Relaxed structures from a DFT study of Sn on Si's site next to interstitial H in SiO2 (P3221)

They can include metastable forms, forms that only their symmetry keeps from distorting, and reference structures, such as a clean host or a free molecule. Many lattices were held, and may come from another functional. Learned potentials proposed many of the starting structures, and made any amorphous part.

A supercell with the defect (1 H, 96 O, 47 Si and 1 Sn atoms, net moment 1 μB), relaxed in HSE06:
145
Lattice="-12.2981 4.2602 0 -2.4596 -12.7805 0 7.3788 4.2602 10.8321" pbc="T T T"
Si -6.107 -10.519 0.017
Si -8.546 -6.282 0.021
H -2.219 -12.019 0.53
O -2.221 -5.979 0.539
O -4.651 -1.773 0.646
O -4.651 -10.273 0.651
O -7.094 -6.051 0.668
O -9.561 -1.82 0.656
O -7.07 2.52 0.651
O -12.038 2.562 0.686
O -2.207 -11.216 1.078
O -12.064 -2.507 1.056
O -7.096 -2.528 1.135
O -2.198 -2.515 1.129
O -9.551 1.811 1.117
O -9.557 -6.793 1.16
O -4.63 -6.729 1.156
O -11.982 -5.674 1.184
O -4.632 1.777 1.198
Si -1.212 -6.482 1.698
Si -3.638 -10.825 1.773
Si -6.079 -6.528 1.827
Si -8.539 -2.294 1.809
Si -3.646 -2.28 1.803
Si -10.991 2.02 1.797
Si -6.09 2.028 1.83
Si -10.909 -6.52 1.999
O -1.691 -7.845 2.386
O -11.475 0.61 2.399
O -1.764 0.614 2.444
O -11.467 -7.962 2.467
O -6.557 -7.921 2.481
O -9.033 -3.674 2.48
O -4.158 -3.65 2.479
O -6.616 0.647 2.464
O -1.115 -5.347 2.843
O -3.423 -9.717 2.91
O -8.461 -1.154 2.949
O -6.03 -5.404 2.985
O -3.578 -1.17 2.974
O 1.374 -1.149 2.982
O -6.027 3.157 2.983
O -10.614 -5.631 3.311
Si -2.553 -8.527 3.548
Si -0.142 -4.272 3.535
Si -7.521 -8.511 3.636
Si -5.081 -4.283 3.645
Si -7.54 -0.009 3.61
Si -2.657 -0.022 3.624
Si -9.975 4.247 3.62
Si -9.846 -4.291 3.733
O -3.534 -7.431 4.204
O -1.037 -3.108 4.192
O 1.403 1.148 4.246
O -8.41 -7.328 4.271
O -10.888 -3.196 4.286
O -6.008 -3.159 4.333
O -8.486 1.113 4.274
O -3.59 1.1 4.303
O -1.587 -9.108 4.704
O 0.759 -4.946 4.688
O -6.584 -0.632 4.749
O -4.137 -4.942 4.778
O -1.687 -0.638 4.76
O -9.069 3.625 4.799
O -4.16 3.608 4.8
O -8.829 -4.754 4.902
Si -3.583 -6.33 5.38
Si 1.311 -6.284 5.388
Si -6.077 -1.991 5.445
Si -1.135 -2.02 5.375
Si -8.547 2.243 5.426
Si 1.349 2.292 5.383
Si -8.442 -6.224 5.452
Si -3.651 2.228 5.456
O -2.123 -6.068 6.008
O -9.526 -1.743 6.001
O -6.972 -6.072 6.079
O 0.298 -1.756 6.056
O -4.608 -1.738 6.062
O -7.087 2.498 6.056
O -2.191 2.475 6.087
O 2.792 2.511 6.058
O -4.539 -6.899 6.549
O -2.15 -2.582 6.5
O 0.312 1.835 6.53
O 0.333 -6.746 6.584
O 2.75 -2.508 6.59
O -7.078 -2.396 6.647
O -4.653 1.734 6.624
O -7.03 6.065 6.58
Si -5.983 -6.646 7.208
Si -1.135 -6.517 7.203
Si -3.58 -2.296 7.172
Si -8.568 -2.177 7.226
Si 1.301 -2.225 7.233
Si -6.116 2.005 7.245
Si -1.126 2.035 7.214
Si 3.803 2.026 7.214
O -4.147 -3.647 7.831
O -4.116 4.77 7.812
O -1.636 -7.889 7.88
O 3.235 -7.813 7.9
O 0.778 -3.594 7.895
O -1.57 0.636 7.882
O -6.69 0.653 7.91
O 3.286 0.651 7.88
O -1.098 -5.369 8.337
O 3.667 -5.268 8.336
O -3.418 -1.164 8.322
O -5.87 -5.58 8.4
O 1.367 -1.064 8.353
O -6.046 3.13 8.401
O -1.068 3.155 8.374
O 3.858 3.151 8.368
Si 2.309 -8.486 9.034
Si -5.059 -4.327 8.987
Si -0.168 -4.248 9.023
Si 4.509 -4.074 9.017
Si -2.522 -0.004 9.004
Si 2.279 0.088 9.011
Si -5.054 4.241 9.011
Si -0.138 4.296 9.031
O 3.572 -2.842 9.483
O -6.131 -3.31 9.608
O -3.523 1.099 9.632
O 1.322 1.257 9.577
O -1.078 5.446 9.648
O 1.338 -7.394 9.706
O -1.113 -3.121 9.674
O -5.939 5.416 9.666
O -4.092 3.62 10.145
O 0.748 -4.889 10.186
O -4.06 -4.826 10.16
O -1.654 -0.626 10.208
O 0.754 3.698 10.237
O 5.71 3.653 10.185
Sn -5.567 -1.529 10.336
O 3.125 -0.453 10.28
O 5.217 -4.555 10.376
Si 3.664 -1.885 10.792
Si -3.613 2.23 10.792
Si 1.274 2.289 10.82
Si 6.21 2.262 10.829
Si -1.136 6.562 10.814
